Relaxed structures from a DFT study of NHNH adsorbed on Ni(111)

They can include metastable forms and reference structures, such as a clean host or a free molecule. Learned potentials proposed many of the starting structures, and made any amorphous part.

A slab (H2N2Ni64, net moment 39.3 μB), relaxed in rev-vdW-DF2 with the first 32 atoms held:
68
Lattice="9.8909 0 0 -4.9455 8.5658 0 0 0 22.5" pbc="T T F"
Ni 0 0 6
Ni 2.473 0 6
Ni 4.946 0 6
Ni 7.418 0 6
Ni -1.236 2.141 6
Ni 1.236 2.141 6
Ni 3.709 2.141 6
Ni 6.182 2.141 6
Ni -2.473 4.283 6
Ni 0 4.283 6
Ni 2.473 4.283 6
Ni 4.946 4.283 6
Ni -3.709 6.424 6
Ni -1.236 6.424 6
Ni 1.236 6.424 6
Ni 3.709 6.424 6
Ni 0 1.428 8.019
Ni 2.473 1.428 8.019
Ni 4.946 1.428 8.019
Ni 7.418 1.428 8.019
Ni -1.236 3.569 8.019
Ni 1.236 3.569 8.019
Ni 3.709 3.569 8.019
Ni 6.182 3.569 8.019
Ni -2.473 5.71 8.019
Ni 0 5.71 8.019
Ni 2.473 5.71 8.019
Ni 4.946 5.71 8.019
Ni -3.709 7.852 8.019
Ni -1.236 7.852 8.019
Ni 1.236 7.852 8.019
Ni 3.709 7.852 8.019
Ni 1.24 0.705 10.018
Ni 3.716 0.709 10.029
Ni 8.649 0.706 10.021
Ni 2.474 2.849 10.023
Ni 0 2.854 10.018
Ni 4.95 2.851 10.028
Ni 7.423 2.853 10.025
Ni 1.243 4.995 10.028
Ni 3.715 4.992 10.028
Ni 6.189 4.995 10.027
Ni 0.008 7.136 10.05
Ni 4.951 7.135 10.025
Ni 6.171 0.704 10.053
Ni -1.232 5.016 10.054
Ni -2.45 7.123 10.054
Ni 2.466 7.122 10.053
Ni 2.428 0.027 11.999
Ni 7.447 0.006 12.018
Ni 1.237 2.133 12.018
Ni 8.659 2.132 12.023
Ni 3.706 2.167 12.019
Ni 6.199 2.158 12.026
Ni 0.013 4.218 11.998
Ni 2.505 4.252 12.019
Ni 4.96 4.281 12.032
Ni 7.412 4.265 12.022
Ni 3.742 6.415 12.026
Ni 6.169 6.415 12.022
Ni 4.946 8.563 12.022
Ni 4.958 0.08 12.092
Ni 1.324 6.378 12.094
Ni -1.263 6.399 12.184
N 0.149 6.417 13.571
N -0.535 7.612 13.571
H -0.005 5.835 14.405
H -1.112 7.774 14.408

A slab (H2N2Ni64, net moment 38.6 μB), relaxed in rev-vdW-DF2 with the first 32 atoms held:
68
Lattice="9.8909 0 0 -4.9455 8.5658 0 0 0 22.5" pbc="T T F"
Ni 0 0 6
Ni 2.473 0 6
Ni 4.946 0 6
Ni 7.418 0 6
Ni -1.236 2.141 6
Ni 1.236 2.141 6
Ni 3.709 2.141 6
Ni 6.182 2.141 6
Ni -2.473 4.283 6
Ni 0 4.283 6
Ni 2.473 4.283 6
Ni 4.946 4.283 6
Ni -3.709 6.424 6
Ni -1.236 6.424 6
Ni 1.236 6.424 6
Ni 3.709 6.424 6
Ni 0 1.428 8.019
Ni 2.473 1.428 8.019
Ni 4.946 1.428 8.019
Ni 7.418 1.428 8.019
Ni -1.236 3.569 8.019
Ni 1.236 3.569 8.019
Ni 3.709 3.569 8.019
Ni 6.182 3.569 8.019
Ni -2.473 5.71 8.019
Ni 0 5.71 8.019
Ni 2.473 5.71 8.019
Ni 4.946 5.71 8.019
Ni -3.709 7.852 8.019
Ni -1.236 7.852 8.019
Ni 1.236 7.852 8.019
Ni 3.709 7.852 8.019
Ni 1.258 0.705 10.027
Ni 3.708 0.722 10.035
Ni 6.186 0.712 10.027
Ni 8.675 0.705 10.014
Ni 0.005 2.845 10.024
Ni 7.421 2.849 10.025
Ni 4.938 2.857 10.035
Ni -1.243 5 10.026
Ni 1.22 5.002 10.04
Ni 6.17 4.995 10.028
Ni 0.006 7.14 10.042
Ni 2.488 7.146 10.002
Ni 4.967 7.13 10.019
Ni 2.464 2.887 10.073
Ni 3.682 4.991 10.057
Ni -2.431 7.117 10.08
Ni 4.937 0.044 12.019
Ni 7.448 0.042 12.012
Ni 1.233 2.089 12.024
Ni 6.154 2.142 12.033
Ni 8.621 2.074 12.019
Ni 3.679 2.17 12.044
Ni -0.137 4.115 12.017
Ni 7.336 4.25 12.007
Ni 4.902 4.282 12.037
Ni -3.682 6.411 12.036
Ni 3.772 6.453 12.003
Ni 1.343 6.569 12.011
Ni -2.443 8.533 12.043
Ni -4.918 8.551 12.025
Ni 2.35 4.334 12.218
Ni -1.131 6.354 12.212
N -0.072 5.25 13.501
N 1.321 5.444 13.507
H -0.461 5.079 14.438
H 1.697 5.646 14.443

A slab (H2N2Ni64, net moment 39.1 μB), relaxed in rev-vdW-DF2 with the first 32 atoms held:
68
Lattice="9.8909 0 0 -4.9455 8.5658 0 0 0 22.5" pbc="T T F"
Ni 0 0 6
Ni 2.473 0 6
Ni 4.946 0 6
Ni 7.418 0 6
Ni -1.236 2.141 6
Ni 1.236 2.141 6
Ni 3.709 2.141 6
Ni 6.182 2.141 6
Ni -2.473 4.283 6
Ni 0 4.283 6
Ni 2.473 4.283 6
Ni 4.946 4.283 6
Ni -3.709 6.424 6
Ni -1.236 6.424 6
Ni 1.236 6.424 6
Ni 3.709 6.424 6
Ni 0 1.428 8.019
Ni 2.473 1.428 8.019
Ni 4.946 1.428 8.019
Ni 7.418 1.428 8.019
Ni -1.236 3.569 8.019
Ni 1.236 3.569 8.019
Ni 3.709 3.569 8.019
Ni 6.182 3.569 8.019
Ni -2.473 5.71 8.019
Ni 0 5.71 8.019
Ni 2.473 5.71 8.019
Ni 4.946 5.71 8.019
Ni -3.709 7.852 8.019
Ni -1.236 7.852 8.019
Ni 1.236 7.852 8.019
Ni 3.709 7.852 8.019
Ni 1.242 0.713 10.022
Ni 6.182 0.703 10.045
Ni 8.645 0.702 10.048
Ni 0.007 2.852 10.017
Ni 2.476 2.851 10.022
Ni 4.943 2.854 10.021
Ni 7.423 2.85 10.021
Ni -1.229 4.995 10.021
Ni 1.242 5.012 10.049
Ni 3.707 4.999 10.027
Ni 6.183 4.996 10.028
Ni -2.473 7.141 10.021
Ni 0.009 7.144 10.045
Ni 4.942 7.139 10.027
Ni 3.736 0.699 10.075
Ni 2.466 7.142 10.053
Ni 0.021 0.003 12.021
Ni 2.453 0.001 12.024
Ni 1.244 2.138 12.024
Ni -1.212 2.168 12.017
Ni 3.699 2.159 12.024
Ni 6.176 2.203 11.995
Ni -0.01 4.25 12.017
Ni 2.481 4.264 12.021
Ni 4.943 4.291 12.028
Ni 7.415 4.286 12.022
Ni -1.292 6.4 11.995
Ni 3.729 6.413 12.018
Ni 6.174 6.423 12.028
Ni 7.498 0.064 12.103
Ni 1.221 6.325 12.104
Ni 4.904 0.025 12.219
N 0.705 7.37 13.586
N 1.393 8.555 13.586
H 6.189 0.573 14.421
H 0.124 7.21 14.42

A slab (H2N2Ni64, net moment 38.5 μB), relaxed in rev-vdW-DF2 with the first 32 atoms held:
68
Lattice="9.8909 0 0 -4.9455 8.5658 0 0 0 22.5" pbc="T T F"
Ni 0 0 6
Ni 2.473 0 6
Ni 4.946 0 6
Ni 7.418 0 6
Ni -1.236 2.141 6
Ni 1.236 2.141 6
Ni 3.709 2.141 6
Ni 6.182 2.141 6
Ni -2.473 4.283 6
Ni 0 4.283 6
Ni 2.473 4.283 6
Ni 4.946 4.283 6
Ni -3.709 6.424 6
Ni -1.236 6.424 6
Ni 1.236 6.424 6
Ni 3.709 6.424 6
Ni 0 1.428 8.019
Ni 2.473 1.428 8.019
Ni 4.946 1.428 8.019
Ni 7.418 1.428 8.019
Ni -1.236 3.569 8.019
Ni 1.236 3.569 8.019
Ni 3.709 3.569 8.019
Ni 6.182 3.569 8.019
Ni -2.473 5.71 8.019
Ni 0 5.71 8.019
Ni 2.473 5.71 8.019
Ni 4.946 5.71 8.019
Ni -3.709 7.852 8.019
Ni -1.236 7.852 8.019
Ni 1.236 7.852 8.019
Ni 3.709 7.852 8.019
Ni 1.236 0.712 10.041
Ni 3.715 0.7 10.026
Ni 6.191 0.711 10.024
Ni 8.659 0.712 10.028
Ni 2.481 2.83 10.04
Ni -0.011 2.859 10.001
Ni 4.958 2.856 10.024
Ni 7.42 2.869 10.014
Ni -1.237 5.013 10.018
Ni 6.183 5.014 10.027
Ni 0.012 7.121 10.027
Ni 2.479 7.121 10.035
Ni 4.943 7.127 10.035
Ni 1.259 4.968 10.058
Ni 3.691 4.964 10.072
Ni -2.47 7.178 10.078
Ni 3.931 2.097 12.019
Ni 6.263 2.135 12.019
Ni 8.607 2.14 12.013
Ni 1.058 2.156 12.012
Ni -2.471 4.308 12.023
Ni -0.056 4.313 12.004
Ni 4.997 4.296 12.025
Ni -1.233 6.448 12.036
Ni 1.262 6.378 12.037
Ni 3.706 6.375 12.043
Ni -3.693 6.46 12.042
Ni 0.077 8.503 12.008
Ni 2.492 8.531 12.031
Ni 4.916 8.531 12.022
Ni 2.486 0.117 12.21
Ni 2.494 4.139 12.213
N 2.913 1.579 13.499
N 2.053 2.691 13.505
H 3.253 1.326 14.437
H 1.697 2.921 14.443
